Relaxed point defects in LiCd2Al5Te10 (I-4)

Each is one defect in a periodic cell, named by the atoms that it adds and removes. Nearby atoms may have rearranged, and its site needn't be the most stable one. Unless it was free, the lattice is the bulk crystal's, which may come from another functional.

Te in place of one Li atom (Al20Cd8Li3Te41, charge -1), relaxed in r2SCAN+rVV10:
72
Lattice="0 0 11.8003 13.9255 0 0 0 13.9255 0" pbc="T T T"
Li 0.019 0.056 0.031
Al 4.129 1.414 0.037
Cd 5.624 11.08 0.074
Al 9.85 12.533 0.14
Te 10.569 3.362 1.407
Te 8.851 7.671 1.416
Te 6.156 2.069 1.538
Te 5.024 6.284 1.508
Te 2.173 0.713 1.584
Te 0.492 4.914 1.569
Te 13.43 9.02 1.572
Te 11.821 13.268 1.638
Te 3.382 10.485 1.659
Te 7.859 11.771 1.666
Al 9.168 5.288 2.429
Al 1.353 2.799 2.904
Al 12.589 11.134 2.921
Al 7.018 13.924 2.924
Al 4.291 8.382 2.955
Te 7.147 4.545 4.065
Te 9.15 0.869 4.194
Te 3.439 3.672 4.238
Te 4.888 13.099 4.227
Te 13.188 2.022 4.326
Te 2.165 7.554 4.293
Te 6.38 9.114 4.318
Te 10.547 10.194 4.297
Te 0.787 11.99 4.251
Te 12.636 6.679 4.666
Te 9.979 5.779 4.753
Al 8.419 2.9 5.699
Cd 9.917 12.542 5.731
Al 0.041 0.013 5.85
Cd 4.142 1.412 5.78
Li 7.276 6.928 5.801
Al 5.612 11.106 5.791
Al 2.9 5.627 5.941
Cd 1.441 9.779 5.905
Cd 12.785 4.178 6.137
Al 11.416 8.487 6.149
Te 6.401 2.201 7.342
Te 4.955 6.344 7.349
Te 7.654 11.812 7.329
Te 1.99 0.731 7.479
Te 10.351 3.431 7.494
Te 3.698 10.45 7.472
Te 12.051 13.165 7.481
Te 9.307 7.792 7.59
Te 1.08 4.898 7.699
Te 13.298 9.316 7.775
Li 6.966 0.019 8.788
Al 11.258 1.372 8.818
Al 5.538 4.266 8.777
Al 2.758 12.508 8.811
Al 0.154 7.062 8.89
Al 8.474 9.824 8.907
Te 6.234 9.019 10.049
Te 7.687 5.051 10.064
Te 11.894 6.164 10.075
Te 9.176 0.518 10.226
Te 13.321 2.164 10.182
Te 3.497 3.337 10.172
Te 2.276 7.855 10.212
Te 10.551 10.67 10.257
Te 0.76 11.83 10.317
Te 4.821 13.321 10.275
Cd 8.291 2.796 11.641
Al 12.56 4.17 11.647
Al 6.899 7.029 11.614
Cd 11.207 8.339 11.739
Cd 2.747 5.556 11.789
Al 1.461 9.799 11.781

Te in place of one Li atom (Al20Cd8Li3Te41, charge -3), loosely relaxed in r2SCAN+rVV10:
72
Lattice="0 0 11.8003 13.9255 0 0 0 13.9255 0" pbc="T T T"
Al 9.805 12.833 0.005
Al 4.083 1.432 0.076
Cd 5.682 11.174 0.069
Te 2.023 0.662 1.405
Te 13.369 9.099 1.449
Te 10.592 3.38 1.509
Te 0.556 4.776 1.529
Te 6.074 2.177 1.611
Te 5.043 6.267 1.594
Te 8.955 7.67 1.597
Te 3.354 10.498 1.551
Te 7.864 11.914 1.638
Te 11.39 12.998 2.664
Al 6.888 0.057 2.94
Al 1.447 2.673 2.898
Al 9.74 5.478 2.878
Al 4.271 8.438 2.866
Li 13.895 6.952 2.975
Al 12.598 10.895 3.257
Te 3.521 3.674 4.184
Te 6.327 9.175 4.244
Te 4.764 13.081 4.215
Te 13.287 1.884 4.29
Te 7.646 4.9 4.307
Te 2.21 7.643 4.329
Te 8.843 0.972 4.391
Te 10.492 9.846 4.428
Te 0.867 11.834 4.38
Te 11.806 6.12 4.463
Cd 10.295 12.587 5.342
Cd 4.057 1.406 5.763
Al 5.601 11.131 5.789
Al 8.339 2.987 5.919
Al 2.895 5.619 5.857
Li 7.053 7.063 5.868
Al 0.023 13.824 5.9
Cd 12.577 3.896 6.1
Al 11.139 8.066 6.135
Cd 1.46 9.747 6.136
Te 7.765 11.702 7.15
Te 6.231 2.312 7.355
Te 0.955 4.904 7.42
Te 4.845 6.375 7.393
Te 1.975 0.671 7.494
Te 12.007 13.151 7.495
Te 10.298 3.364 7.615
Te 9.106 7.502 7.633
Te 13.105 9.005 7.616
Te 3.784 10.413 7.573
Li 6.693 13.816 8.431
Al 8.398 9.719 8.814
Al 5.484 4.329 8.871
Al 0.06 6.904 8.897
Al 2.725 12.459 8.86
Al 11.269 1.247 9.17
Te 13.525 2.707 9.738
Te 8.684 0.562 9.978
Te 3.432 3.347 10.162
Te 7.647 5.01 10.199
Te 11.828 6.208 10.21
Te 2.207 7.754 10.157
Te 6.259 8.955 10.194
Te 10.377 10.726 10.188
Te 0.694 11.756 10.242
Te 4.781 13.358 10.258
Te 11.973 0.257 11.494
Al 12.536 4.102 11.621
Cd 8.307 2.703 11.733
Cd 11.059 8.475 11.674
Al 1.474 9.781 11.657
Cd 2.815 5.55 11.797
Al 7.001 6.993 11.78

Te in place of one Li atom (Al20Cd8Li3Te41, charge -2, atomic moments summing to 0.5 μB), loosely relaxed in r2SCAN+rVV10:
72
Lattice="0 0 11.8003 13.9255 0 0 0 13.9255 0" pbc="T T T"
Al 4.091 1.415 0.086
Cd 5.64 11.142 0.083
Al 9.909 12.832 0.056
Te 2.033 0.638 1.408
Te 13.396 9.049 1.437
Te 10.598 3.429 1.536
Te 0.569 4.757 1.501
Te 6.072 2.17 1.637
Te 5.047 6.238 1.592
Te 8.932 7.697 1.594
Te 3.344 10.458 1.586
Te 7.853 11.893 1.593
Te 11.403 12.965 2.443
Al 6.904 0.019 2.91
Al 1.424 2.647 2.887
Al 9.715 5.521 2.888
Al 4.279 8.396 2.892
Li 13.921 6.914 2.989
Al 12.649 10.894 3.167
Te 3.485 3.651 4.194
Te 4.784 13.067 4.204
Te 8.921 0.94 4.311
Te 13.24 1.878 4.269
Te 7.639 4.872 4.31
Te 6.341 9.145 4.263
Te 2.215 7.603 4.362
Te 10.502 9.979 4.38
Te 0.855 11.872 4.353
Te 11.773 6.21 4.458
Cd 10.079 12.563 5.509
Cd 4.06 1.379 5.757
Al 5.595 11.113 5.777
Al 8.34 2.928 5.878
Al 2.871 5.565 5.899
Li 7.035 7.031 5.898
Al 0.012 13.85 5.897
Cd 12.534 3.944 6.031
Al 11.138 8.182 6.121
Cd 1.464 9.762 6.094
Te 7.718 11.725 7.213
Te 6.252 2.261 7.347
Te 0.889 4.884 7.448
Te 4.827 6.332 7.416
Te 1.968 0.666 7.494
Te 11.992 13.151 7.493
Te 10.278 3.367 7.576
Te 9.124 7.573 7.62
Te 13.117 9.059 7.609
Te 3.774 10.412 7.556
Li 6.749 13.84 8.535
Al 5.504 4.287 8.867
Al 0.044 6.937 8.88
Al 8.427 9.754 8.867
Al 2.73 12.453 8.86
Al 11.201 1.263 9.094
Te 13.449 2.622 9.767
Te 8.759 0.597 10.082
Te 2.21 7.744 10.134
Te 3.444 3.316 10.158
Te 7.668 5.022 10.177
Te 11.805 6.217 10.177
Te 6.268 8.96 10.182
Te 10.448 10.755 10.209
Te 0.703 11.749 10.25
Te 4.786 13.339 10.274
Te 12.154 0.36 11.58
Al 12.511 4.148 11.629
Al 1.495 9.764 11.647
Cd 11.055 8.467 11.693
Cd 8.294 2.78 11.793
Cd 2.834 5.541 11.77
Al 6.988 6.993 11.772

Te in place of one Al atom (Al19Cd8Li4Te41, charge +3), loosely relaxed in r2SCAN+rVV10:
72
Lattice="0 0 11.8003 13.9255 0 0 0 13.9255 0" pbc="T T T"
Al 6.947 6.887 0.002
Cd 5.608 11.039 0.085
Al 9.76 12.518 0.12
Li 13.851 13.886 0.082
Te 0.71 4.744 1.435
Te 6.226 2.392 1.512
Te 13.305 9.091 1.525
Te 5.002 6.159 1.606
Te 3.316 10.417 1.614
Te 11.72 13.266 1.647
Te 10.662 3.462 1.671
Te 8.806 7.689 1.697
Te 7.732 11.9 1.683
Te 2.512 0.707 1.777
Al 6.815 0.191 2.76
Al 4.241 8.324 2.872
Al 9.696 5.529 2.988
Li 0.087 6.904 2.966
Al 12.5 11.172 2.961
Al 1.506 2.848 3.11
Te 4.328 13.469 3.697
Te 6.497 9.07 4.137
Te 8.898 0.814 4.247
Te 10.404 10.238 4.241
Te 13.262 1.949 4.27
Te 3.581 3.798 4.34
Te 7.618 4.777 4.334
Te 0.735 11.965 4.266
Te 11.779 6.36 4.4
Te 2.24 7.635 4.457
Cd 9.877 12.566 5.703
Cd 4.064 1.483 5.829
Al 8.388 2.825 5.845
Te 5.455 11.129 5.815
Li 6.961 6.894 5.937
Al 0.001 13.897 5.888
Cd 12.54 4.106 5.965
Al 11.09 8.377 5.975
Cd 1.292 9.829 5.999
Al 2.807 5.611 6.074
Te 6.339 2.148 7.381
Te 1.974 0.627 7.504
Te 10.298 3.461 7.541
Te 4.799 6.336 7.547
Te 9.152 7.529 7.476
Te 7.676 11.648 7.473
Te 11.975 13.158 7.486
Te 0.806 4.856 7.583
Te 13.014 9.148 7.58
Te 3.536 10.127 7.822
Al 11.256 1.383 8.835
Al 13.848 6.995 8.831
Li 6.944 13.914 8.842
Al 5.555 4.227 8.853
Al 2.692 12.461 8.919
Al 8.407 9.5 8.953
Te 3.414 3.298 10.092
Te 7.728 5.034 10.118
Te 2.099 7.898 10.089
Te 13.313 2.145 10.25
Te 11.772 6.137 10.214
Te 6.222 8.861 10.233
Te 10.426 10.621 10.202
Te 9.164 0.572 10.264
Te 0.603 11.785 10.277
Te 4.795 13.282 10.315
Cd 2.91 5.617 11.614
Al 12.523 4.126 11.736
Al 4.337 1.522 11.773
Cd 8.522 2.894 11.753
Cd 11.025 8.356 11.796
Al 1.369 9.805 11.751

Te in place of one Al atom (Al19Cd8Li4Te41, charge +2, atomic moments summing to 0.6 μB), relaxed in r2SCAN+rVV10:
72
Lattice="0 0 11.8003 13.9255 0 0 0 13.9255 0" pbc="T T T"
Al 4.238 1.499 0.027
Cd 8.442 2.883 0.003
Li 13.915 -0.001 0.104
Cd 5.597 11.051 0.063
Al 9.786 12.51 0.108
Te 0.657 4.769 1.466
Te 13.317 9.098 1.529
Te 6.177 2.295 1.571
Te 5.011 6.168 1.595
Te 3.308 10.422 1.595
Te 11.74 13.268 1.629
Te 2.361 0.687 1.694
Te 10.641 3.453 1.656
Te 8.844 7.676 1.654
Te 7.762 11.858 1.654
Al 6.861 0.107 2.826
Al 4.226 8.328 2.859
Al 1.467 2.79 3.038
Al 9.69 5.526 2.965
Li 0.065 6.927 2.984
Al 12.503 11.181 2.959
Te 4.467 13.306 3.834
Te 6.462 9.07 4.105
Te 8.969 0.815 4.241
Te 13.228 1.948 4.267
Te 3.541 3.743 4.303
Te 7.625 4.785 4.336
Te 10.412 10.251 4.25
Te 0.733 11.975 4.268
Te 11.764 6.355 4.4
Te 2.233 7.622 4.452
Cd 9.905 12.57 5.745
Cd 4.087 1.43 5.801
Al 8.391 2.816 5.832
Te 5.513 11.168 5.807
Li 6.951 6.93 5.913
Al 0.009 13.92 5.886
Cd 12.545 4.103 5.965
Al 2.815 5.575 6.04
Al 11.09 8.376 5.975
Cd 1.29 9.832 5.99
Te 6.34 2.157 7.376
Te 1.962 0.695 7.502
Te 10.293 3.463 7.534
Te 4.793 6.331 7.519
Te 9.13 7.575 7.466
Te 7.773 11.745 7.55
Te 12.006 13.17 7.505
Te 0.82 4.836 7.571
Te 13.024 9.12 7.58
Te 3.492 10.24 7.786
Al 11.253 1.394 8.84
Al 5.551 4.236 8.848
Al 13.87 6.97 8.836
Li 6.938 0.034 8.888
Al 2.661 12.517 8.913
Al 8.439 9.564 8.953
Te 3.432 3.312 10.115
Te 7.721 5.025 10.129
Te 2.096 7.855 10.113
Te 11.77 6.121 10.183
Te 6.232 8.882 10.195
Te 10.486 10.608 10.216
Te 9.173 0.589 10.289
Te 13.304 2.151 10.253
Te 0.59 11.791 10.281
Te 4.77 13.306 10.319
Al 12.51 4.13 11.731
Cd 2.867 5.599 11.658
Al 1.371 9.794 11.728
Al 6.949 6.912 11.782
Cd 11.06 8.328 11.787

Li in place of one Te atom (Al20Cd8Li5Te39, charge +1), relaxed in r2SCAN+rVV10:
72
Lattice="0 0 11.8003 13.9255 0 0 0 13.9255 0" pbc="T T T"
Al 7.003 6.994 0.048
Cd 5.537 11.053 0.025
Al 9.686 12.47 0.023
Al 4.067 1.427 0.078
Al 12.03 4.472 0.406
Te 11.815 13.123 1.388
Te 0.564 4.864 1.485
Te 13.316 9.167 1.463
Te 2.082 0.699 1.57
Te 5.03 6.228 1.626
Te 9.012 7.636 1.623
Te 3.301 10.48 1.641
Te 7.769 11.741 1.634
Te 5.995 2.113 1.759
Al 10.228 5.364 2.418
Li 11.105 1.513 2.619
Al 1.401 2.817 2.907
Li 0.155 7.059 2.947
Al 4.264 8.393 2.935
Al 6.897 13.849 2.93
Al 12.525 11.174 2.992
Te 8.077 4.664 3.888
Te 9.049 0.696 4.283
Te 13.218 2.067 4.34
Te 3.457 3.696 4.282
Te 11.894 6.394 4.307
Te 6.34 9.156 4.276
Te 10.426 10.288 4.276
Te 0.703 12.043 4.314
Te 4.771 13.093 4.26
Te 2.234 7.633 4.471
Li 7.075 6.799 5.583
Al 8.498 2.866 5.686
Cd 4.079 1.419 5.83
Al 5.516 11.089 5.787
Al 13.895 0.046 5.94
Al 11.102 8.339 5.929
Cd 12.579 4.275 6.03
Al 2.809 5.565 6.029
Cd 1.343 9.859 6.018
Cd 9.892 12.466 5.961
Te 6.419 2.271 7.261
Te 4.905 6.324 7.359
Te 9.083 7.595 7.376
Te 7.532 11.745 7.378
Te 10.264 3.592 7.492
Te 13.04 9.071 7.547
Te 3.65 10.456 7.532
Te 1.912 0.805 7.55
Te 11.983 13.353 7.632
Te 0.861 4.837 7.659
Li 6.897 0.053 8.739
Al 5.616 4.299 8.8
Al 8.33 9.643 8.792
Al 2.713 12.546 8.815
Al 11.13 1.584 8.939
Al 13.9 6.982 8.928
Te 10.4 10.682 10.049
Te 2.146 7.847 10.134
Te 3.545 3.356 10.15
Te 7.777 5.079 10.176
Te 11.728 6.225 10.213
Te 6.22 8.874 10.177
Te 0.654 11.777 10.179
Te 9.037 0.625 10.307
Te 4.777 13.351 10.296
Te 12.863 2.43 10.661
Cd 7.814 2.749 11.622
Li 0.025 0.102 11.655
Cd 2.85 5.623 11.707
Cd 11.025 8.499 11.671
Al 1.434 9.829 11.707

Li in place of one Te atom (Al20Cd8Li5Te39, charge +3), relaxed in r2SCAN+rVV10:
72
Lattice="0 0 11.8003 13.9255 0 0 0 13.9255 0" pbc="T T T"
Al 12.528 4.023 0.01
Cd 2.917 5.446 0.038
Li 0.115 0.086 0.148
Cd 8.33 2.842 0.133
Al 6.907 6.9 0.067
Cd 5.646 11.078 0.119
Al 4.165 1.429 0.151
Al 9.694 12.513 0.227
Te 0.622 4.751 1.538
Te 11.802 13.23 1.56
Te 2.236 0.644 1.694
Te 6.128 2.146 1.72
Te 10.618 3.4 1.69
Te 5.028 6.146 1.718
Te 8.832 7.643 1.731
Te 3.335 10.419 1.736
Te 7.776 11.759 1.804
Al 6.918 0.014 3.024
Al 1.46 2.715 3.041
Al 9.656 5.46 2.997
Li 0.02 6.854 3.048
Al 4.306 8.302 3.015
Al 12.282 11.65 3.468
Te 9.091 0.83 4.27
Te 13.208 1.943 4.321
Te 3.541 3.657 4.317
Te 10.358 10.208 4.315
Te 0.753 11.99 4.337
Te 4.796 13.069 4.32
Te 7.609 4.746 4.393
Te 11.723 6.343 4.432
Te 2.19 7.567 4.437
Te 6.336 9.093 4.407
Al 5.545 11.088 5.849
Cd 4.135 1.396 5.877
Al 8.393 2.786 5.883
Cd 9.692 12.544 5.855
Al 0.073 0.064 5.955
Cd 12.529 4.082 6.032
Al 2.846 5.514 6.032
Li 6.975 6.903 5.972
Al 11.057 8.32 6.044
Cd 1.473 9.813 5.993
Te 6.37 2.149 7.457
Te 4.807 6.292 7.528
Te 13.162 8.95 7.495
Te 7.543 11.735 7.467
Te 11.935 13.276 7.456
Te 1.966 0.789 7.596
Te 10.267 3.476 7.598
Te 0.869 4.746 7.58
Te 9.144 7.563 7.597
Te 3.677 10.424 7.594
Al 2.836 12.574 8.818
Li 6.985 0.005 8.918
Al 11.2 1.429 8.942
Al 5.559 4.222 8.904
Al 0.054 6.86 8.87
Al 8.298 9.645 8.875
Li 12.598 11.125 8.991
Te 2.232 7.627 10.137
Te 3.475 3.261 10.197
Te 7.702 5.003 10.242
Te 11.885 5.973 10.158
Te 13.315 2.101 10.267
Te 6.195 8.871 10.261
Te 9.149 0.574 10.384
Te 10.323 10.533 10.364
Te 0.861 11.807 10.408
Te 4.834 13.317 10.382
Al 2.021 9.782 11.447
Cd 10.574 7.967 11.453

Li in place of one Te atom (Al20Cd8Li5Te39, charge -1), relaxed in r2SCAN+rVV10:
72
Lattice="0 0 11.8003 13.9255 0 0 0 13.9255 0" pbc="T T T"
Al 4.072 1.547 0.017
Li 13.916 13.92 0.006
Cd 5.478 11.011 0.074
Al 9.751 12.477 0.075
Cd 4.198 6.467 0.627
Te 0.733 4.832 1.289
Te 13.278 9.147 1.43
Te 6.193 2.076 1.527
Te 8.752 7.614 1.529
Te 2.174 0.699 1.57
Te 10.59 3.461 1.623
Te 7.755 11.762 1.631
Te 11.717 13.257 1.578
Te 3.209 10.472 1.655
Li 5.522 4.651 2.599
Al 1.33 2.818 2.816
Li 13.892 6.889 2.835
Al 3.872 8.086 2.767
Al 9.68 5.582 2.876
Al 12.497 11.18 2.933
Al 6.964 13.897 2.935
Te 6.021 9.003 4.136
Te 9.068 0.861 4.224
Te 13.187 1.99 4.245
Te 4.802 13.093 4.186
Te 3.389 3.717 4.261
Te 10.438 10.232 4.268
Te 0.704 11.994 4.282
Te 7.652 4.889 4.39
Te 11.734 6.356 4.381
Te 1.925 7.599 4.547
Al 5.446 11.006 5.688
Cd 4.073 1.385 5.756
Al 8.317 2.793 5.828
Cd 9.802 12.534 5.781
Al 13.916 0.048 5.864
Li 6.908 7.113 5.886
Cd 12.604 4.145 5.969
Al 2.754 5.602 6.042
Al 11.144 8.374 6.01
Cd 1.29 9.89 6.082
Te 7.507 11.71 7.254
Te 6.269 2.166 7.388
Te 10.286 3.448 7.449
Te 9.115 7.658 7.441
Te 1.932 0.796 7.501
Te 4.802 6.3 7.455
Te 3.632 10.456 7.53
Te 11.976 13.187 7.466
Te 0.861 4.758 7.648
Te 13.076 9.029 7.678
Al 11.181 1.383 8.816
Al 8.35 9.722 8.825
Al 2.701 12.555 8.815
Li 6.906 13.86 8.783
Al 5.572 4.269 8.907
Al 0.119 6.918 8.996
Te 7.878 5.01 9.946
Te 11.81 6.115 10.15
Te 13.207 2.148 10.228
Te 6.267 8.914 10.162
Te 10.44 10.619 10.155
Te 0.624 11.794 10.167
Te 9.1 0.561 10.253
Te 2.236 7.738 10.334
Te 4.735 13.373 10.313
Te 3.615 3.791 10.58
Cd 8.399 2.915 11.72
Al 6.773 6.698 11.681
Cd 10.969 8.307 11.732
Al 1.42 9.819 11.661
Al 12.523 4.154 11.752

Li in place of one Te atom (Al20Cd8Li5Te39, charge -3), relaxed in r2SCAN+rVV10:
72
Lattice="0 0 11.8003 13.9255 0 0 0 13.9255 0" pbc="T T T"
Cd 11.071 8.323 0.004
Cd 5.523 10.991 0.039
Al 9.766 12.505 0.081
Al 6.407 6.814 0.325
Cd 3.59 5.898 0.469
Te 0.653 4.828 1.314
Te 8.849 7.684 1.533
Te 13.379 9.156 1.475
Te 2.154 0.694 1.556
Te 6.11 2.154 1.551
Te 10.555 3.496 1.625
Te 3.469 10.027 1.645
Te 7.753 11.837 1.62
Te 11.754 13.266 1.57
Li 5.373 5.038 2.457
Al 4.593 7.614 2.652
Al 1.341 2.815 2.826
Al 6.915 0.034 2.924
Al 9.695 5.659 2.868
Li 0.091 6.93 2.938
Al 12.533 11.191 2.937
Te 9.057 0.87 4.214
Te 3.391 3.717 4.25
Te 10.414 10.29 4.217
Te 4.801 13.111 4.224
Te 13.188 1.979 4.252
Te 7.641 4.919 4.335
Te 6.288 9.201 4.301
Te 0.743 11.973 4.28
Te 11.762 6.394 4.384
Te 2.218 7.631 4.417
Cd 4.053 1.419 5.762
Al 8.323 2.845 5.777
Al 5.561 11.101 5.8
Cd 9.772 12.54 5.8
Al 0.009 0.02 5.854
Li 6.911 7.138 5.903
Cd 12.538 4.146 5.956
Al 2.725 5.642 5.986
Al 11.089 8.426 5.97
Cd 1.357 9.752 5.998
Te 6.306 2.185 7.348
Te 4.778 6.268 7.433
Te 7.575 11.797 7.433
Te 1.92 0.765 7.51
Te 10.23 3.506 7.479
Te 9.126 7.659 7.468
Te 3.644 10.478 7.524
Te 11.968 13.224 7.467
Te 0.796 4.825 7.578
Te 13.032 9.116 7.587
Al 11.163 1.428 8.805
Al 2.711 12.529 8.833
Li 6.927 0.039 8.86
Al 5.528 4.245 8.89
Al 13.903 6.972 8.895
Al 8.342 9.688 8.906
Te 7.645 5.12 10.136
Te 11.73 6.127 10.127
Te 13.198 2.176 10.208
Te 3.425 3.415 10.187
Te 2.105 7.672 10.193
Te 6.252 8.861 10.202
Te 10.453 10.62 10.194
Te 9.124 0.63 10.308
Te 0.706 11.745 10.275
Te 4.762 13.321 10.33
Cd 8.328 2.987 11.749
Al 12.464 4.172 11.731
Al 1.555 9.716 11.697
Li 13.918 0.012 11.777
Al 4.068 1.5 11.787

Li in place of one Te atom (Al20Cd8Li5Te39, charge +2, atomic moments summing to 0.3 μB), relaxed in r2SCAN+rVV10:
72
Lattice="0 0 11.8003 13.9255 0 0 0 13.9255 0" pbc="T T T"
Al 12.549 4.051 0.019
Li 0.096 0.034 0.102
Al 4.164 1.411 0.142
Cd 8.328 2.849 0.133
Al 6.922 6.899 0.064
Al 1.372 9.543 0.109
Cd 5.565 11.011 0.153
Al 9.703 12.519 0.221
Te 0.629 4.804 1.551
Te 11.789 13.274 1.577
Te 2.21 0.67 1.671
Te 6.126 2.134 1.719
Te 10.624 3.415 1.684
Te 5.025 6.148 1.7
Te 8.855 7.648 1.726
Te 3.298 10.371 1.723
Te 7.769 11.755 1.774
Li 0.008 7.199 2.705
Al 1.468 2.747 3.025
Al 9.712 5.489 3.007
Al 4.276 8.313 3.007
Al 6.921 13.923 3.018
Al 12.338 11.613 3.399
Te 9.087 0.834 4.268
Te 13.237 1.946 4.325
Te 3.554 3.635 4.331
Te 10.398 10.217 4.305
Te 0.782 11.982 4.325
Te 4.8 13.063 4.32
Te 7.655 4.774 4.393
Te 11.836 6.386 4.355
Te 2.149 7.521 4.393
Te 6.321 9.083 4.407
Cd 9.695 12.541 5.848
Cd 4.117 1.365 5.906
Al 8.402 2.796 5.881
Al 5.53 11.072 5.856
Al 0.089 0.048 5.953
Cd 12.561 4.125 5.993
Al 2.831 5.506 6.019
Li 6.98 6.919 5.984
Al 11.114 8.312 6.018
Cd 1.495 9.774 5.967
Te 11.934 13.288 7.446
Te 6.375 2.154 7.453
Te 4.789 6.293 7.524
Te 13.194 8.927 7.503
Te 7.55 11.72 7.464
Te 1.973 0.692 7.636
Te 10.296 3.497 7.571
Te 0.877 4.732 7.586
Te 9.182 7.566 7.563
Te 3.679 10.376 7.601
Al 11.211 1.448 8.934
Al 5.554 4.227 8.901
Al 0.136 6.856 8.921
Al 8.337 9.633 8.877
Al 2.776 12.456 8.92
Li 6.963 13.914 8.923
Li 12.64 11.143 8.973
Te 3.484 3.259 10.201
Te 7.712 5.004 10.226
Te 11.909 6.009 10.175
Te 2.239 7.758 10.177
Te 6.227 8.863 10.246
Te 13.314 2.117 10.277
Te 9.151 0.583 10.372
Te 10.362 10.548 10.354
Te 4.819 13.276 10.398
Te 0.819 11.721 10.503
Cd 10.701 8.034 11.536
Cd 2.895 5.516 11.764

Li in place of one Te atom (Al20Cd8Li5Te39, charge -2, atomic moments summing to 0.4 μB), relaxed in r2SCAN+rVV10:
72
Lattice="0 0 11.8003 13.9255 0 0 0 13.9255 0" pbc="T T T"
Li 0.003 0.007 -0.001
Al 4.096 1.51 0.018
Cd 5.501 10.946 0.099
Al 9.762 12.495 0.081
Cd 3.935 6.232 0.471
Te 0.752 4.847 1.275
Te 8.715 7.614 1.502
Te 13.305 9.154 1.456
Te 2.174 0.698 1.569
Te 6.143 2.165 1.575
Te 10.584 3.493 1.625
Te 7.755 11.813 1.632
Te 11.743 13.271 1.571
Te 3.318 10.197 1.683
Li 5.42 5.11 2.605
Al 1.354 2.831 2.812
Al 4.118 7.778 2.806
Al 6.942 0.028 2.925
Al 9.657 5.617 2.869
Li 0.001 6.895 2.859
Al 12.516 11.198 2.937
Te 9.086 0.869 4.2
Te 13.204 1.998 4.239
Te 6.106 9.05 4.231
Te 10.415 10.276 4.228
Te 4.806 13.094 4.185
Te 3.408 3.724 4.255
Te 0.733 11.998 4.277
Te 7.647 4.896 4.391
Te 11.725 6.391 4.36
Te 1.999 7.59 4.523
Cd 4.062 1.387 5.738
Al 5.515 11.05 5.735
Al 8.335 2.798 5.801
Cd 9.803 12.554 5.79
Al 0.016 0.053 5.864
Cd 12.57 4.163 5.94
Li 6.914 7.107 5.926
Al 2.724 5.589 6.034
Al 11.11 8.418 5.972
Cd 1.327 9.858 6.052
Te 7.555 11.758 7.339
Te 6.298 2.13 7.35
Te 1.946 0.787 7.52
Te 10.275 3.468 7.455
Te 4.782 6.262 7.453
Te 9.127 7.67 7.453
Te 3.646 10.475 7.529
Te 11.988 13.21 7.468
Te 0.808 4.78 7.631
Te 13.041 9.088 7.617
Al 11.184 1.408 8.822
Al 2.721 12.545 8.841
Li 6.921 13.892 8.845
Al 5.562 4.212 8.865
Al 0.027 6.956 8.93
Al 8.36 9.718 8.863
Te 7.813 5.015 9.96
Te 11.766 6.126 10.15
Te 13.21 2.162 10.236
Te 2.152 7.715 10.236
Te 6.265 8.876 10.162
Te 10.456 10.624 10.181
Te 0.67 11.774 10.229
Te 9.116 0.601 10.287
Te 3.542 3.599 10.394
Te 4.764 13.315 10.359
Al 1.469 9.76 11.685
Cd 8.36 2.948 11.755
Al 12.522 4.18 11.753
Al 6.625 6.657 11.75
Cd 10.976 8.311 11.785

Cd in place of one Te atom (Al20Cd9Li4Te39, charge +4), loosely relaxed in r2SCAN+rVV10:
72
Lattice="0 0 11.8003 13.9255 0 0 0 13.9255 0" pbc="T T T"
Al 4.292 1.444 0.017
Cd 2.911 5.389 0.013
Al 6.915 6.891 0.026
Cd 5.795 11.068 0.032
Cd 8.347 2.864 0.094
Al 9.745 12.43 0.067
Li 0 0.63 0.183
Te 0.571 4.755 1.467
Te 3.374 10.267 1.526
Cd 1.119 12.223 1.484
Te 11.916 13.038 1.508
Te 2.298 0.84 1.648
Te 6.156 2.125 1.69
Te 10.62 3.413 1.659
Te 5.017 6.129 1.673
Te 8.826 7.66 1.684
Te 7.873 11.735 1.751
Li 13.852 6.886 2.938
Al 9.653 5.485 2.961
Al 4.275 8.222 3.049
Al 6.952 13.895 2.977
Al 1.332 2.819 3.109
Al 12.149 11.568 3.557
Te 9.116 0.785 4.231
Te 4.782 13.027 4.229
Te 13.111 1.886 4.274
Te 3.496 3.63 4.291
Te 7.589 4.73 4.311
Te 11.711 6.368 4.417
Te 2.115 7.522 4.379
Te 6.295 9.105 4.364
Te 10.226 10.167 4.369
Te 0.642 11.859 4.418
Cd 4.129 1.34 5.824
Al 8.385 2.774 5.799
Al 5.513 11.09 5.832
Li 6.995 6.9 5.883
Cd 9.73 12.569 5.931
Al 13.916 0.079 5.981
Cd 12.466 4.08 5.969
Al 2.82 5.5 5.998
Al 11.079 8.32 6.091
Cd 1.425 9.61 6.108
Te 6.365 2.119 7.379
Te 4.822 6.278 7.432
Te 7.507 11.738 7.446
Te 10.226 3.452 7.54
Te 0.809 4.748 7.493
Te 11.999 13.122 7.546
Te 1.951 0.757 7.556
Te 9.106 7.545 7.554
Te 13.07 9.094 7.627
Te 3.64 10.419 7.592
Al 11.172 1.372 8.818
Al 5.569 4.211 8.813
Al 13.872 6.869 8.765
Al 8.333 9.65 8.844
Al 2.747 12.541 8.837
Li 6.986 0.012 8.904
Te 2.216 7.464 9.987
Te 13.267 2.247 10.078
Te 3.482 3.244 10.115
Te 11.791 6.038 10.115
Te 10.459 10.579 10.149
Te 7.686 4.99 10.189
Te 6.203 8.847 10.2
Te 4.8 13.264 10.339
Te 9.174 0.582 10.371
Te 0.701 11.662 10.379
Al 2.053 9.634 11.206
Cd 10.55 8.104 11.398
Al 12.448 4.085 11.717
